Relaxed surfaces of NaCsSr6Nb16O32 (Pm)

Miller indices refer to the conventional cell with roughly a = 5.1 Å, b = 5.9 Å, c = 25.9 Å, beta = 89.3°. A slab's termination, or an adsorbate's site, needn't be the most stable one. Unless it was free, the lattice is the bulk crystal's, which may come from another functional.

A (001) slab (1 Cs, 1 Na, 16 Nb, 32 O and 6 Sr atoms), relaxed in r2SCAN with the first 38 atoms held:
56
Lattice="5.1042 0 0 0 5.895 0 0 0 41.6075" pbc="T T F"
O 2.951 0 12.386
O 2.959 2.947 12.435
O 0.38 1.446 12.451
O 0.38 4.449 12.451
Sr 1.337 2.947 14.203
Sr 4.418 0 14.301
O 2.814 0 16.092
O 0.277 1.5 16.072
O 2.816 2.947 16.132
O 0.277 4.395 16.072
Nb 1.127 0 17.355
Nb 3.664 1.474 17.39
Nb 1.127 2.947 17.425
Nb 3.664 4.421 17.39
O 2.817 0 18.65
O 0.277 1.448 18.71
O 2.813 2.947 18.69
O 0.277 4.447 18.71
Sr 4.416 2.947 20.476
Sr 1.336 0 20.568
O 0.372 1.5 22.33
O 0.372 4.395 22.33
O 2.94 0 22.351
O 2.936 2.947 22.391
Nb 4.626 0 23.617
Nb 2.088 1.474 23.651
Nb 4.626 2.947 23.686
Nb 2.088 4.421 23.651
O 2.936 0 24.909
O 2.939 2.947 24.947
O 0.372 1.448 24.968
O 0.372 4.447 24.968
Sr 1.337 2.947 26.741
Sr 4.413 0 26.846
O 2.817 0 28.633
O 0.284 1.491 28.587
O 2.816 2.947 28.65
O 0.284 4.404 28.587
Na 1.236 0 8.44
O 2.925 0 9.889
O 0.407 1.468 9.905
O 2.938 2.947 9.945
O 0.407 4.427 9.905
Nb 4.634 0 11.106
Nb 2.106 1.48 11.142
Nb 4.637 2.947 11.128
Nb 2.106 4.415 11.142
Nb 1.142 0 29.914
Nb 3.665 1.476 29.91
Nb 1.122 2.947 29.933
Nb 3.665 4.419 29.91
O 2.833 0 31.12
O 0.265 1.468 31.129
O 0.265 4.427 31.129
O 2.829 2.947 31.151
Cs 4.547 2.947 33.305

A (12-1) slab (5 Cs, 5 Na, 80 Nb, 160 O and 30 Sr atoms), relaxed in r2SCAN with the first 122 atoms held:
280
Lattice="11.7882 0 0 -4.701 26.0551 0 0 0 30.2604" pbc="T T F"
O 5.105 2.728 12.405
O 11.025 2.732 12.45
O 2.16 2.791 12.427
O 8.051 2.751 12.433
Sr -1.156 20.62 12.485
Sr 6.775 7.299 12.698
O 6.38 25.178 12.735
O 3.457 25.119 12.757
O -2.435 25.159 12.752
O 0.512 25.182 12.78
O -2.437 22.615 13.02
O 0.486 22.554 13.01
O 3.459 22.575 13.023
Nb 3.631 4.133 13.144
Nb 6.591 4.098 13.14
Nb 9.525 4.133 13.143
Nb 0.697 4.167 13.132
Na 4.718 14.64 13.123
O 6.406 22.559 13.054
Nb 2.26 10.445 13.267
Nb 5.184 10.435 13.293
Nb 8.164 10.447 13.284
Nb -0.684 10.464 13.275
Sr 0.878 0.964 13.363
O 6.29 18.957 13.437
O -2.561 18.945 13.476
O 3.341 18.896 13.477
O 0.424 18.962 13.484
Sr -0.875 7.3 13.717
O 0.386 16.413 13.747
O 3.367 16.399 13.723
O 6.275 16.412 13.739
O -2.536 16.479 13.72
O 0.794 11.726 14.023
O 3.733 11.747 13.998
O 6.665 11.721 13.982
O 9.628 11.745 13.997
Sr 2.07 20.877 14.007
O 0.765 9.212 14.255
O 6.677 9.215 14.285
O 3.737 9.259 14.256
O 9.633 9.276 14.254
Sr 5.019 1.16 14.36
Nb 7.77 17.754 14.447
Nb -1.083 17.748 14.455
Nb 1.879 17.699 14.451
Nb 4.811 17.748 14.454
Cs 8.095 14.11 14.64
Nb -2.435 24.044 14.58
Nb 0.5 24.009 14.59
Nb 3.46 24.044 14.58
Nb 6.394 24.079 14.583
O 0.711 5.621 14.713
O 3.634 5.561 14.703
O 6.579 5.617 14.669
O 9.526 5.6 14.701
O 0.685 2.994 14.943
O 3.631 3.017 14.971
O 6.605 2.998 14.988
O 9.529 3.057 14.966
Sr 6.212 20.886 15.024
Sr 2.355 7.565 15.236
O -3.908 25.448 15.318
O -0.963 25.385 15.296
O 1.96 25.444 15.273
O 4.933 25.425 15.29
O -3.934 22.82 15.548
O -0.961 22.841 15.561
O 1.986 22.825 15.593
O 4.931 22.881 15.558
Nb -0.789 4.399 15.682
Nb 2.171 4.364 15.678
Nb 5.105 4.399 15.682
Nb 8.065 4.433 15.671
Na 0.298 14.906 15.662
Nb 0.764 10.701 15.832
Nb 3.743 10.713 15.823
Nb 6.684 10.73 15.813
Nb 9.628 10.711 15.806
Sr 8.246 1.23 15.901
O -1.079 19.162 16.015
O 1.87 19.223 15.975
O 4.807 19.211 16.014
O 7.792 19.228 16.023
Sr 6.493 7.566 16.255
O -1.053 16.665 16.262
O 1.855 16.678 16.277
O 4.832 16.745 16.258
O 7.754 16.679 16.286
O -0.687 12.013 16.536
O 2.245 11.987 16.521
O 5.208 12.011 16.536
Sr -2.351 21.143 16.546
O 8.162 11.992 16.561
O -0.683 9.525 16.795
O 2.257 9.481 16.824
O 5.213 9.541 16.792
O 8.133 9.478 16.794
Sr 0.599 1.426 16.899
Nb -2.541 17.964 16.989
Nb 0.391 18.014 16.993
Nb 3.35 18.02 16.985
Nb 6.285 18.014 16.993
Nb -3.92 24.275 17.129
Nb -0.961 24.31 17.118
Nb 1.974 24.345 17.122
Nb 4.933 24.31 17.118
O -0.786 5.827 17.242
O 2.159 5.883 17.207
O 5.106 5.866 17.239
Cs 3.674 14.376 17.179
O 8.079 5.887 17.252
O 2.185 3.264 17.527
O 5.108 3.323 17.504
O 8.053 3.26 17.482
O 10.999 3.283 17.51
Sr 1.792 21.152 17.562
Sr 9.723 7.831 17.775
O -2.46 25.709 17.812
O 0.513 25.691 17.829
O 6.405 25.651 17.835
O 3.46 25.714 17.857
Nb 2.26 10.032 8.308
Nb 5.209 10.024 8.289
Nb -0.699 10.061 8.286
Nb 8.174 10.098 8.274
Sr 7.904 6.677 8.777
O 3.747 11.326 8.833
O 0.79 11.301 8.87
O 6.666 11.339 8.859
O 9.638 11.326 8.922
O 9.601 8.732 8.974
O 0.778 8.796 9.04
O 6.713 8.809 9.008
O 3.741 8.823 9.099
Sr 1.997 0.785 9.327
Cs 5.192 13.901 9.516
Nb -2.421 23.46 9.622
Nb 0.497 23.466 9.619
Nb 3.474 23.54 9.606
Nb 6.394 23.533 9.606
O 3.62 4.964 9.724
O 0.693 5.011 9.775
O 6.575 5.151 9.81
O 9.523 5.209 9.772
O 3.626 2.41 10.035
O 6.586 2.611 10.009
O 9.512 2.637 9.974
Sr 3.186 20.195 10.021
O 0.679 2.485 10.056
Sr -0.534 6.989 10.107
O -0.986 24.919 10.081
O 4.945 24.85 10.244
O -3.891 24.876 10.187
O 1.982 24.861 10.172
O 4.908 22.222 10.382
O -3.918 22.303 10.464
O -0.952 22.334 10.547
O 2.006 22.295 10.479
Nb 2.157 3.844 10.615
Nb 5.106 3.898 10.587
Nb 8.048 3.909 10.62
Nb 11.005 3.855 10.598
Nb 6.684 10.24 10.746
Sr 5.348 0.761 10.781
Nb 0.794 10.213 10.752
Nb 9.615 10.215 10.765
Nb 3.741 10.26 10.752
Sr 3.558 6.992 10.903
O 7.723 18.514 11.043
O 4.806 18.679 11.025
Na 9.195 14.247 11.119
O -1.087 18.618 11.131
O 1.881 18.734 11.122
O 1.88 16.294 11.239
O 4.796 16.13 11.339
O 7.766 16.047 11.361
O -1.097 16.14 11.36
O -0.699 11.49 11.451
O 2.261 11.498 11.463
O 5.215 11.521 11.475
O 8.167 11.531 11.469
Sr 6.534 20.501 11.453
Sr 9.448 0.913 11.57
O -0.692 8.968 11.704
O 2.277 9.022 11.66
O 5.197 8.979 11.663
O 8.155 9.012 11.669
Nb 6.313 17.335 11.879
Nb -2.552 17.42 11.869
Nb 0.397 17.473 11.878
Nb 3.326 17.453 11.895
Nb -3.909 23.78 12.049
O -0.781 5.345 12.146
Cs 0.842 13.88 12.087
Nb 4.922 23.734 12.082
Nb -0.972 23.829 12.07
Nb 1.99 23.772 12.05
O 2.184 5.315 12.152
O 5.107 5.337 12.172
O 8.052 5.289 12.198
O -2.444 23.096 18.114
O 3.458 23.106 18.09
O 6.38 23.127 18.11
O 0.513 23.154 18.064
Nb 9.537 4.615 18.19
Nb 0.686 4.66 18.213
Nb 3.643 4.707 18.179
Nb 6.576 4.67 18.211
Na 7.625 14.992 18.304
Nb -0.666 11.047 18.397
Nb 2.256 11.058 18.394
Nb 5.199 11.056 18.383
Nb 8.156 11.067 18.419
O 6.288 19.41 18.609
O -2.55 19.463 18.557
O 0.388 19.462 18.599
O 3.363 19.474 18.608
Sr 3.817 1.473 18.691
Sr 2.038 7.919 18.803
O -2.552 16.907 18.809
O 3.33 16.919 18.806
O 6.308 16.892 18.779
O 0.397 16.962 18.803
O -2.17 12.31 18.914
O 0.796 12.315 18.931
O 6.679 12.323 18.904
O 3.74 12.234 19.045
O 9.627 9.863 19.133
O 3.748 9.712 19.223
O 0.803 9.869 19.18
O 6.657 9.866 19.217
Sr 5.007 21.447 19.368
Sr 7.919 1.626 19.481
Nb -1.073 18.241 19.505
Nb 1.866 18.235 19.523
Nb 4.828 18.181 19.51
Nb 7.763 18.21 19.515
Nb 0.516 24.534 19.642
Nb 6.407 24.597 19.646
O 9.519 6.11 19.713
Nb 3.457 24.545 19.675
Nb -2.442 24.585 19.664
O 0.696 6.13 19.804
O 6.56 6.154 19.779
O 3.658 6.211 19.884
O 3.624 3.59 20.017
O 0.667 3.561 20.072
O 6.585 3.584 20.089
Cs -0.725 14.474 20.131
O 9.549 3.523 20.181
Sr 5.387 8.277 20.212
Sr -2.7 21.447 20.155
O -3.903 25.955 20.207
O 4.938 26.033 20.227
O -0.949 25.805 20.287
O 1.978 25.832 20.252
O -0.964 23.234 20.487
O 1.987 23.292 20.451
O -3.919 23.429 20.487
O 4.944 23.479 20.539
Nb -0.804 4.978 20.641
Nb 8.069 4.98 20.641
Na 3.431 15.413 20.557
Nb 2.173 4.9 20.658
Nb 5.094 4.904 20.654
Sr 11.269 1.6 20.939
O 1.858 19.639 21.249
O 4.826 19.601 21.156
O 7.765 19.636 21.214
O -1.049 19.717 21.282
O -1.082 17.127 21.352
O 1.904 17.064 21.361
O 4.791 17.069 21.384
O 7.779 17.12 21.379
Sr 0.65 21.761 21.472
Nb -2.546 18.392 21.985
Nb 0.401 18.351 21.988
Nb 3.351 18.405 21.979
Nb 6.294 18.381 21.955

A (121) slab (5 Cs, 5 Na, 80 Nb, 160 O and 30 Sr atoms), relaxed in r2SCAN with the first 109 atoms held:
280
Lattice="11.7882 0 0 4.1392 26.0233 0 0 0 29.7806" pbc="T T F"
Sr 7.965 5.676 12.424
O 13.772 23.632 12.452
Nb 2.236 8.833 12.62
Nb 5.216 8.847 12.613
Nb 11.1 8.848 12.596
Nb 8.156 8.865 12.608
Nb 3.352 15.966 12.63
Nb 6.283 16.013 12.644
Nb 9.243 16.021 12.637
Nb 12.177 16.013 12.644
O 0.683 1.231 12.819
O 3.657 1.209 12.831
O 9.525 1.213 12.787
O 6.581 1.27 12.82
Sr 3.542 19.17 12.816
O 3.631 3.839 13.029
O 0.686 3.778 13.052
O 6.578 3.816 13.057
O 9.551 3.835 13.074
O 9.605 7.446 13.325
O 6.685 7.509 13.336
O 12.577 7.491 13.335
Na 13.558 12.991 13.273
O 3.729 7.443 13.355
Sr 9.438 25.319 13.382
O 3.717 9.96 13.546
O 6.68 9.98 13.566
O 9.634 9.957 13.587
O 12.573 9.983 13.567
Nb 2.157 2.447 13.785
Nb 8.052 2.447 13.785
Nb 11.011 2.414 13.775
Nb 5.117 2.483 13.781
Sr 7.684 18.98 13.814
Sr 11.195 5.639 13.966
Nb 13.76 22.128 13.999
Nb 4.932 22.164 13.995
Nb 7.866 22.198 14.005
Nb 10.826 22.164 13.995
O 3.327 14.608 14.223
O 9.226 14.608 14.231
O 12.207 14.598 14.205
O 6.304 14.678 14.217
O 3.342 17.164 14.423
Sr 13.579 25.317 14.398
O 6.28 17.144 14.459
O 12.181 17.096 14.451
O 9.264 17.159 14.471
Cs 5.147 12.174 14.658
O 6.403 20.832 14.728
O 9.326 20.775 14.706
O 12.299 20.793 14.723
O 3.458 20.77 14.751
O 15.22 23.401 14.948
Sr 3.545 5.441 14.965
O 12.297 23.34 14.959
O 6.406 23.38 14.961
O 9.352 23.397 14.993
Nb 3.736 8.631 15.149
Nb 6.68 8.614 15.138
Nb 9.604 8.598 15.161
Nb 12.584 8.612 15.155
Nb 10.72 15.731 15.172
Nb 4.822 15.786 15.179
Nb 7.757 15.779 15.186
Nb 13.651 15.779 15.185
O 5.105 0.978 15.328
O 2.16 1.036 15.362
O 8.051 0.996 15.36
O 11.025 0.974 15.373
Sr 10.91 18.935 15.357
O 8.054 3.544 15.594
O 2.158 3.582 15.598
O 5.131 3.6 15.615
O 10.999 3.605 15.571
Na 9.138 12.756 15.815
O 5.185 7.212 15.867
O 11.097 7.209 15.897
O 2.265 7.274 15.877
O 8.157 7.257 15.877
Sr 5.018 25.085 15.924
O 2.26 9.746 16.108
O 5.214 9.722 16.129
O 8.153 9.748 16.109
O 11.085 9.726 16.088
Nb 0.697 2.248 16.323
Nb 3.631 2.212 16.327
Nb 6.591 2.179 16.316
Nb 9.525 2.212 16.327
Sr 3.264 18.745 16.356
Sr 6.775 5.405 16.507
Nb 6.406 21.929 16.536
Nb 9.34 21.893 16.541
Nb 12.3 21.929 16.537
Nb 15.234 21.963 16.547
O 7.787 14.364 16.747
O 4.806 14.373 16.773
O 10.695 14.374 16.764
O 13.672 14.443 16.759
Sr 9.159 25.083 16.94
O 4.844 16.925 17.013
O 7.761 16.861 16.992
O 10.71 16.929 16.965
O 13.648 16.91 17.001
Cs 12.515 11.94 17.2
O 4.906 20.54 17.248
O 10.826 20.536 17.293
O 7.879 20.558 17.265
O 13.771 20.598 17.27
Cs 2.451 12.68 8.623
O 11.116 9.122 8.702
Sr 4.649 19.253 8.772
Nb 4.948 22.639 9.012
Nb 7.875 22.631 9.008
Nb 10.843 22.581 9.006
Nb 13.769 22.591 9.006
O 5.177 9.891 9.065
O 12.2 14.944 9.322
O 9.255 14.97 9.324
O 3.361 15.093 9.255
O 6.278 15.075 9.273
Sr 10.561 25.945 9.403
O 12.202 17.43 9.455
O 3.354 17.546 9.502
O 9.217 17.452 9.455
O 6.277 17.617 9.477
O 6.382 21.19 9.514
Na 10.699 13.309 9.591
O 3.476 21.249 9.619
O 9.358 21.26 9.604
O 12.319 21.289 9.671
O 9.37 23.842 9.847
O 15.254 23.834 9.835
O 12.278 23.919 9.759
Sr 12.296 5.77 9.925
O 6.424 23.794 9.895
Nb 7.787 16.131 10.034
Nb 10.708 16.194 10.041
Nb 9.651 9.026 10.097
Nb 6.679 9.124 10.128
Nb 12.54 9.141 10.096
Nb 3.695 9.173 10.126
Nb 4.812 16.198 10.069
Nb 13.66 16.16 10.058
Sr 7.999 19.31 10.232
O 5.1 1.442 10.438
O 8.045 1.408 10.398
O 2.144 1.586 10.383
O 10.998 1.57 10.412
O 5.098 3.964 10.647
O 2.208 7.705 10.631
O 8.035 3.984 10.673
O 2.145 4.142 10.663
O 10.999 4.08 10.697
O 5.19 7.801 10.709
Na 6.241 13.346 10.683
O 11.118 7.696 10.805
O 8.173 7.752 10.787
Sr 13.906 25.636 10.811
O 8.122 10.275 10.873
O 2.265 10.289 10.982
O 11.062 10.291 11.01
Sr 12.125 19.182 11.024
Nb 3.633 2.667 11.227
Nb 9.522 2.739 11.237
Nb 0.677 2.713 11.255
Nb 6.575 2.686 11.255
Sr 3.861 5.832 11.38
Nb 6.401 22.336 11.473
Nb 9.362 22.393 11.454
Nb 12.295 22.445 11.485
Nb 15.254 22.394 11.456
Sr 6.222 25.612 11.611
O 4.845 14.83 11.674
O 7.745 14.847 11.683
O 13.652 14.834 11.7
O 10.715 14.872 11.666
O 4.809 17.309 11.893
O 10.718 17.349 11.873
O 7.767 17.374 11.866
O 13.671 17.362 11.895
O 4.933 21.029 12.185
O 7.887 21.005 12.2
O 13.752 21.028 12.157
O 10.845 21.078 12.168
Cs 9.381 12.424 12.401
O 4.95 23.56 12.393
O 7.858 23.613 12.389
O 10.827 23.607 12.416
Sr 10.975 5.212 17.529
O 4.925 23.15 17.521
O 7.88 23.093 17.473
O 10.822 23.144 17.494
O 13.753 23.121 17.514
Nb 2.274 8.357 17.625
Nb 5.2 8.348 17.678
Nb 8.161 8.389 17.661
Nb 11.102 8.379 17.681
Nb 3.352 15.526 17.709
Nb 6.289 15.461 17.682
Nb 9.229 15.537 17.697
Nb 12.189 15.564 17.689
O 0.68 0.758 17.887
O 3.625 0.778 17.91
O 6.594 0.765 17.933
O 9.51 0.816 17.93
O 6.569 3.374 18.114
O 9.527 3.352 18.134
O 3.603 3.325 18.162
O 0.715 3.358 18.174
Sr 6.483 18.696 18.155
O 6.678 6.992 18.416
O 9.613 7.028 18.35
O 12.616 6.955 18.421
O 3.691 7.038 18.468
O 6.691 9.523 18.616
O 3.695 9.513 18.708
O 9.639 9.5 18.659
Sr 12.375 24.788 18.719
Nb 2.16 1.951 18.845
Nb 8.057 2.04 18.848
O 12.683 9.418 18.809
Nb 5.089 1.991 18.869
Nb 10.988 1.99 18.87
Sr 10.577 18.57 18.933
Nb 4.929 21.66 19.085
Nb 7.883 21.72 19.063
Nb 10.823 21.714 19.096
Nb 13.776 21.662 19.067
Na 5.315 11.296 19.203
O 3.345 14.08 19.342
O 9.247 14.125 19.316
O 12.153 14.124 19.296
Sr 2.369 5.248 19.414
O 6.285 14.043 19.389
Sr 4.694 24.781 19.509
O 6.28 16.572 19.563
O 9.224 16.629 19.612
O 3.463 20.296 19.631
O 3.325 16.592 19.67
O 12.216 16.689 19.705
O 12.3 20.236 19.661
O 6.42 20.449 19.719
O 9.346 20.429 19.684
O 12.313 22.791 19.945
O 15.243 22.823 19.902
O 6.414 23.016 19.905
O 9.356 22.964 19.867
Sr 6.46 5.031 20.034
Nb 4.818 15.239 20.149
Nb 7.765 15.261 20.137
Nb 9.549 8.076 20.153
Nb 6.791 8.221 20.205
Nb 13.64 15.203 20.155
Nb 10.711 15.274 20.161
Nb 12.301 8.138 20.287
Nb 4.036 8.3 20.287
O 8.024 0.58 20.426
Sr 13.915 18.619 20.373
O 5.079 0.544 20.473
O 10.992 0.544 20.49
O 2.176 0.473 20.565
O 2.133 3.118 20.674
O 5.091 3.131 20.722
O 10.972 3.129 20.705
O 11.087 6.654 20.724
O 8.067 3.186 20.801
O 8.162 6.651 20.767
O 5.264 6.923 20.853
O 2.284 7.499 20.876
Sr 8.034 24.471 20.933
O 5.264 9.513 20.98
Cs 9.609 11.638 20.976
O 8.204 9.227 21.095
O 11.067 9.192 21.169
Nb 6.577 1.749 21.314
Nb 9.505 1.73 21.315
Nb 0.681 1.794 21.325
Nb 3.61 1.806 21.322
Sr 9.733 5.026 21.596

A (12-2) slab (5 Cs, 5 Na, 80 Nb, 160 O and 30 Sr atoms), relaxed in r2SCAN with the first 112 atoms held:
280
Lattice="11.7882 0 0 2.667 26.4432 0 0 0 29.6811" pbc="T T F"
Nb 0.684 4.003 12.577
Nb 3.643 3.968 12.577
Nb 6.577 4.003 12.577
Nb 9.537 4.036 12.563
Nb 10.72 17.631 12.576
Nb 1.863 17.681 12.575
Nb 4.822 17.686 12.567
Nb 7.757 17.681 12.575
O 3.717 11.637 12.683
O 9.634 11.645 12.723
O 6.68 11.662 12.696
O 12.573 11.664 12.697
O 4.932 25.429 12.695
O 7.877 25.364 12.679
O 10.8 25.42 12.651
O 13.774 25.403 12.67
Sr 7.965 7.21 12.844
Sr 3.264 20.859 12.84
Sr 9.719 0.87 13.1
Cs 5.147 14.077 13.109
O 3.729 9.172 13.226
O 6.685 9.228 13.188
O 9.605 9.166 13.196
O 12.577 9.212 13.193
O 4.906 22.835 13.177
O 10.826 22.843 13.221
O 7.879 22.857 13.188
O 13.771 22.896 13.181
O 10.71 19.295 13.947
O 0.686 5.574 13.993
O 3.631 5.626 13.953
O 6.578 5.612 13.986
O 9.551 5.635 13.997
Na 9.138 14.968 14.049
O 7.761 19.238 13.993
O 4.844 19.305 13.994
O 13.648 19.287 13.987
Sr 2.071 1.161 14.073
Sr 11.195 7.62 14.331
Sr 6.49 21.261 14.331
O 9.525 3.042 14.478
O 0.683 3.068 14.504
O 3.657 3.051 14.522
O 6.581 3.107 14.494
O 4.806 16.793 14.5
O 7.787 16.776 14.478
O 10.695 16.791 14.492
O 1.884 16.856 14.467
Nb 3.736 10.826 14.601
Nb 6.68 10.807 14.595
Nb 9.604 10.798 14.622
Nb 12.584 10.81 14.612
Nb 4.92 24.435 14.611
Nb 7.88 24.468 14.596
Nb 10.814 24.504 14.597
Nb 13.774 24.468 14.596
Nb 2.157 4.511 15.078
Nb 5.117 4.544 15.064
Nb 8.052 4.511 15.079
Nb 11.011 4.476 15.078
Nb 6.3 18.14 15.077
Nb 3.337 18.189 15.076
Nb 9.231 18.189 15.076
Nb 12.19 18.195 15.068
O 11.085 12.145 15.185
O 2.26 12.17 15.198
O 5.214 12.154 15.225
O 8.153 12.173 15.198
O 3.457 25.872 15.181
O 6.38 25.928 15.153
O 9.354 25.911 15.171
O 12.3 25.937 15.197
Sr 3.545 7.719 15.345
Sr 10.632 21.367 15.341
Sr 5.298 1.378 15.601
Cs 12.515 14.586 15.61
O 2.265 9.737 15.69
O 5.185 9.674 15.697
O 8.157 9.72 15.694
O 11.097 9.68 15.727
O 12.274 23.343 15.678
O 3.459 23.365 15.689
O 6.406 23.352 15.722
O 9.351 23.405 15.682
O 6.29 19.804 16.448
O 2.158 6.121 16.488
O 5.131 6.144 16.498
O 8.054 6.083 16.494
O 10.999 6.135 16.454
O 3.341 19.747 16.494
O 9.228 19.796 16.488
O 12.212 19.813 16.495
Sr 9.44 1.669 16.575
Na 4.718 15.477 16.551
Sr 6.775 8.129 16.832
Sr 13.858 21.77 16.832
O 2.16 3.615 16.995
O 5.105 3.55 16.979
O 8.051 3.576 17.005
O 11.025 3.559 17.023
O 3.367 17.285 16.979
O 6.275 17.299 16.993
O 12.174 17.301 17.002
O 9.252 17.364 16.968
Nb 2.26 11.315 17.097
Nb 5.184 11.307 17.124
Nb 8.164 11.318 17.113
Nb 11.104 11.334 17.103
Nb 12.288 24.943 17.112
Nb 3.46 24.976 17.098
Nb 6.394 25.012 17.098
Nb 9.354 24.976 17.098
O 8.136 9.174 8.377
Sr 10.84 0.338 9.086
O 0.653 4.569 9.113
Sr 8.047 6.577 9.12
O 1.929 18.024 9.12
O 7.743 18.158 9.088
O 3.604 4.709 9.24
O 6.632 4.726 9.191
O 9.516 4.683 9.179
O 4.77 18.151 9.172
Sr 3.308 19.989 9.229
O 10.696 16.466 9.346
O 0.665 2.044 9.613
O 3.631 2.23 9.612
O 9.54 2.156 9.576
O 6.57 2.257 9.555
Nb 6.707 9.839 9.659
Nb 9.597 9.79 9.655
Nb 3.755 9.938 9.683
Nb 12.582 9.918 9.676
Na 6.114 13.677 9.736
O 7.717 15.615 9.688
Nb 4.912 23.43 9.679
Nb 13.785 23.425 9.685
Nb 7.859 23.517 9.692
Nb 10.834 23.497 9.692
O 1.886 15.495 9.816
O 4.859 15.581 9.764
Nb 8.053 3.527 10.049
Nb 2.18 3.571 10.027
Nb 5.095 3.619 10.014
Nb 12.477 16.903 10.048
Nb 8.93 17.007 10.008
O 3.426 24.937 10.011
Nb 10.99 3.526 10.067
Nb 6.178 17.06 10.129
O 6.396 24.884 10.148
O 12.309 24.894 10.144
Sr 12.371 6.601 10.229
O 8.166 11.231 10.157
O 11.076 11.177 10.15
O 2.263 11.275 10.21
O 5.264 11.277 10.151
Nb 3.446 16.941 10.173
Sr 7.596 20.243 10.229
O 9.361 24.867 10.204
Sr 2.376 0.439 10.533
O 2.249 8.66 10.497
O 5.239 8.732 10.569
O 11.086 8.697 10.559
Cs 10.031 13.686 10.628
O 9.326 22.266 10.597
O 12.312 22.325 10.645
O 3.453 22.259 10.725
O 6.398 22.35 10.666
O 8.141 8.626 10.79
Na 2.083 13.462 11.138
Sr 6.473 0.665 11.286
O 9.307 18.717 11.346
O 12.098 18.622 11.36
O 3.326 18.758 11.44
O 2.153 5.128 11.523
O 5.115 5.071 11.544
O 8.052 5.119 11.491
O 11.023 5.101 11.51
O 6.276 18.751 11.482
Sr 3.837 7.067 11.696
Sr 10.921 20.722 11.797
O 2.157 2.561 11.974
O 5.124 2.607 11.956
O 8.064 2.571 11.99
O 10.991 2.623 11.986
O 12.117 16.235 11.957
O 6.298 16.325 12.031
O 9.271 16.263 11.955
Nb 2.244 10.286 12.136
Nb 5.225 10.309 12.12
Nb 8.156 10.33 12.126
Nb 11.093 10.29 12.118
O 3.364 16.283 12.089
Nb 9.338 23.925 12.127
Nb 3.447 23.994 12.093
Nb 6.4 23.965 12.112
Nb 12.307 23.971 12.108
Nb 7.77 18.702 17.545
Nb 3.635 5.011 17.561
Nb 6.589 4.979 17.581
Nb 9.521 5.002 17.564
Nb 0.7 5.051 17.551
Nb 1.884 18.648 17.556
Nb 4.808 18.683 17.557
Nb 10.724 18.697 17.565
O 3.748 12.698 17.661
O 6.665 12.651 17.695
O 4.915 26.373 17.718
O 7.881 26.417 17.701
O 10.834 26.355 17.69
O 13.76 26.408 17.684
O 12.495 12.706 17.829
Sr 10.925 8.237 17.87
O 9.715 12.656 17.906
Sr 6.212 21.927 17.954
O 4.922 23.909 18.13
O 3.71 10.243 18.171
O 6.663 10.176 18.195
O 9.68 10.242 18.221
O 7.885 23.851 18.15
O 10.803 23.876 18.162
O 13.774 23.86 18.184
O 12.511 10.221 18.26
Cs 8.026 15.125 18.252
Sr 0.898 1.867 18.384
O 6.58 6.683 18.946
Na 12.286 16.012 18.931
O 13.675 20.364 18.886
O 3.64 6.621 19.047
O 9.519 6.626 19.045
Sr 4.997 2.084 19.134
O 0.712 6.689 19.09
O 4.788 20.297 19.081
O 10.746 20.27 19.119
O 7.806 20.347 19.164
Sr 9.457 22.377 19.439
O 0.68 4.097 19.471
O 3.63 4.07 19.514
O 9.522 4.06 19.518
Sr 2.402 8.763 19.45
O 1.877 17.734 19.529
O 10.785 17.74 19.506
O 4.805 17.799 19.527
O 7.748 17.786 19.492
Nb 6.585 11.814 19.581
Nb 3.832 11.889 19.562
Nb 7.857 25.403 19.649
Nb 10.835 25.449 19.608
Nb 13.774 25.453 19.625
O 6.614 4.015 19.654
Nb 9.36 11.74 19.733
Nb 12.863 12.033 19.687
Nb 4.943 25.359 19.66
Nb 2.182 5.441 19.989
Nb 5.116 5.508 20.001
Nb 8.047 5.521 19.989
Nb 10.99 5.456 19.988
Nb 6.283 19.126 20
Nb 9.271 19.055 19.995
Nb 3.331 19.183 20.012
Nb 12.229 19.181 20.032
O 0.801 0.279 20.119
O 3.74 0.301 20.066
O 9.618 0.376 20.102
O 6.705 0.484 20.067
O 5.22 13.191 20.091
O 2.257 13.398 20.084
O 8.164 13.078 20.201
O 6.433 24.266 20.435
Sr 6.576 8.761 20.472
O 5.174 10.63 20.468
O 8.069 10.555 20.514
O 11.13 11.691 20.533
O 3.405 24.254 20.486
O 12.309 24.292 20.495
Sr 8.317 2.186 20.601
O 2.295 10.837 20.573
Sr 13.778 22.409 20.551
O 9.384 24.403 20.561
Cs 4.034 15.438 21.211
O 13.685 19.801 21.31
